Relaxed structures from a DFT study of a free-standing (001) film of 10 cation layers cut from rutile (P42/mnm) GeO2; bare

They can include metastable forms, forms that only their symmetry keeps from distorting, and reference structures, such as a clean host or a free molecule. Many lattices were held, and may come from another functional. Learned potentials proposed many of the starting structures, and made any amorphous part.

A film (10 Ge and 20 O atoms), relaxed in r2SCAN+rVV10:
30
Lattice="4.4042 0 0 0 4.4042 0 0 0 27.2" pbc="T T F"
O 1.236 1.23 6.976
O 3.167 3.161 6.976
Ge 4.404 4.398 7.342
Ge 2.202 2.196 8.393
O 3.512 0.885 8.622
O 0.891 3.506 8.622
O 1.341 1.334 9.966
O 3.063 3.057 9.966
Ge 0 4.398 10.085
Ge 2.202 2.196 11.39
O 3.544 0.853 11.47
O 0.859 3.538 11.47
O 1.345 1.339 12.862
O 3.058 3.051 12.862
Ge 4.404 4.397 12.919
O 3.547 0.849 14.338
Ge 2.201 2.195 14.28
O 0.855 3.541 14.338
O 1.342 1.335 15.73
O 3.061 3.054 15.73
Ge 4.403 4.397 15.809
Ge 2.201 2.195 17.115
O 3.542 0.854 17.234
O 0.86 3.536 17.234
O 1.31 1.303 18.577
O 3.093 3.086 18.577
Ge 4.404 4.397 18.807
Ge 2.202 2.195 19.857
O 3.438 0.958 20.224
O 0.965 3.431 20.224
